Relaxed structures: I4/mcm CuAl2(101) on Fd-3m Si(100)

4 cells of CuAl2(101) on 6 of Si(100), with [10-1] along [011]; the film is strained by +0.1% and −3.8% in the plane and +2.3% along its normal. The learned potential PET-MAD placed the film on the substrate, for up to three pairs of terminations. DFT then relaxed up to 6 Å on each side of the interface, with the rest of the substrate held and the rest of the film rigid, and the same atoms of each slab alone.

The strained slab of I4/mcm CuAl2(101) alone (56 Al and 28 Cu atoms), relaxed in r2SCAN+rVV10:
84
Lattice="7.6806 0 0 0 11.5209 0 0 0 25.6" pbc="T T F"
Al 0.442 0.297 6.819
Al 4.282 3.178 6.818
Al 0.441 6.058 6.818
Al 4.282 8.938 6.818
Cu 2.118 2.034 7.061
Cu 5.959 4.914 7.061
Cu 2.118 7.795 7.061
Cu 5.959 10.675 7.061
Al 3.677 0.134 7.377
Al 7.518 3.014 7.378
Al 3.677 5.895 7.378
Al 7.518 8.775 7.377
Al 6.013 1.132 8.644
Al 2.172 4.012 8.644
Al 6.013 6.892 8.644
Al 2.172 9.772 8.644
Cu 3.691 2.027 9.029
Cu 7.531 4.908 9.029
Cu 3.691 7.788 9.029
Cu 7.531 10.668 9.029
Al 1.392 1.105 9.322
Al 5.232 3.986 9.322
Al 1.392 6.866 9.322
Al 5.232 9.746 9.322
Al 3.678 0.031 10.554
Al 7.519 2.911 10.554
Al 3.678 5.791 10.554
Al 7.519 8.672 10.554
Cu 5.189 2.017 10.917
Cu 1.349 4.897 10.916
Cu 5.189 7.777 10.916
Cu 1.349 10.658 10.917
Al 6.682 0.03 11.206
Al 2.842 2.91 11.206
Al 6.682 5.791 11.206
Al 2.842 8.671 11.206
Al 1.319 1.101 12.489
Al 5.16 3.981 12.489
Al 1.319 6.861 12.489
Al 5.16 9.742 12.489
Cu 6.667 1.995 12.802
Cu 2.827 4.875 12.802
Cu 6.667 7.756 12.802
Cu 2.827 10.636 12.802
Al 4.33 1.106 13.118
Al 0.49 3.986 13.118
Al 4.33 6.867 13.118
Al 0.49 9.747 13.118
Al 6.657 0.037 14.399
Al 2.817 2.917 14.399
Al 6.657 5.798 14.399
Al 2.817 8.678 14.399
Cu 0.486 2.012 14.698
Cu 4.327 4.893 14.698
Cu 0.486 7.773 14.698
Cu 4.327 10.653 14.698
Al 1.991 0.029 15.036
Al 5.831 2.909 15.036
Al 1.991 5.789 15.036
Al 5.831 8.669 15.036
Al 4.29 1.077 16.288
Al 0.45 3.958 16.288
Al 4.29 6.838 16.288
Al 0.45 9.718 16.288
Cu 2.014 2.021 16.597
Cu 5.854 4.901 16.597
Cu 2.014 7.781 16.597
Cu 5.854 10.662 16.597
Al 7.393 1.113 16.966
Al 3.552 3.993 16.966
Al 7.393 6.873 16.966
Al 3.552 9.754 16.966
Al 2.052 0.155 18.276
Al 5.892 3.035 18.276
Al 2.052 5.915 18.276
Al 5.892 8.796 18.276
Cu 3.623 2.023 18.588
Cu 7.463 4.904 18.588
Cu 3.623 7.784 18.588
Cu 7.463 10.664 18.588
Al 5.337 0.339 18.758
Al 1.497 3.219 18.758
Al 5.337 6.099 18.758
Al 1.497 8.979 18.758
